KIn3As2Te2 (P-4m2)

KIn3As2Te2 was modelled from AgIn3As2Te2 (P-4m2; itself a constructed crystal) by replacing Ag by K.

Structure relaxed by r2SCAN in our DFT code. Also run on that structure: the hybrid HSE06 (VASP). Relaxed separately: PBEsol (our DFT code).

Computing times, on virtual CPUs of a shared AMD EPYC server
Method | k-points | One run
r2SCAN (our DFT code) | 6×6×2 | 53 s on 1 CPU
r2SCAN (VASP) | 6×6×2 | not given
PBEsol (our DFT code) | 6×6×2 | 27 s on 1 CPU
TASK (VASP) | 6×6×2 | not given
HSE06 (VASP) | 3×3×1 | not given
HSE12 (VASP) | 3×3×1 | not given
One run is the wall time to compute the 8-atom cell from scratch, at fixed geometry with those k-points, plus any analysis of its bands, orbitals and charges, which differs between methods.

A machine-learned potential finds that this structure, once disturbed, distorts and gains at least 36 meV per atom. Spin-orbit coupling is left out of the properties listed below, though the crystal holds Te.

data_KIn3As2Te2
_symmetry_space_group_name_H-M 'P-4m2'
_symmetry_Int_Tables_number 115
_cell_length_a 4.421
_cell_length_b 4.421
_cell_length_c 14.535
_cell_angle_alpha 90
_cell_angle_beta 90
_cell_angle_gamma 90
loop_
_atom_site_label
_atom_site_fract_x
_atom_site_fract_y
_atom_site_fract_z
As1 0 0.5 0.3978
K1 0 0 0
In1 0 0 0.5
In2 0.5 0.5 0.2955
Te1 0.5 0 0.1774

Band gap (eV): r2SCAN gives 0.48, HSE06 gives 0.89, PBEsol gives 0.10
Formation energy (eV/atom): r2SCAN gives −0.565, PBEsol gives −0.356
Volume per atom (Å³): r2SCAN gives 35.51, PBEsol gives 34.86
Harmonic-mean electron mass (m_e): r2SCAN gives 0.098
Highest TO phonon at Γ (cm⁻¹): r2SCAN gives 217, PBEsol gives 214

In r2SCAN the gap is nearly direct; the valence edge is mainly Te p. TASK in the program VASP disagrees on the band gap, giving 1.21 eV. The hybrid HSE12 in the program VASP disagrees on the band gap, giving 1.15 eV. mBJ in the program VASP has no result, as it failed a test of convergence.

At 0 K, r2SCAN finds no imaginary vibration at the zone centre, though PBEsol finds it unstable against strain.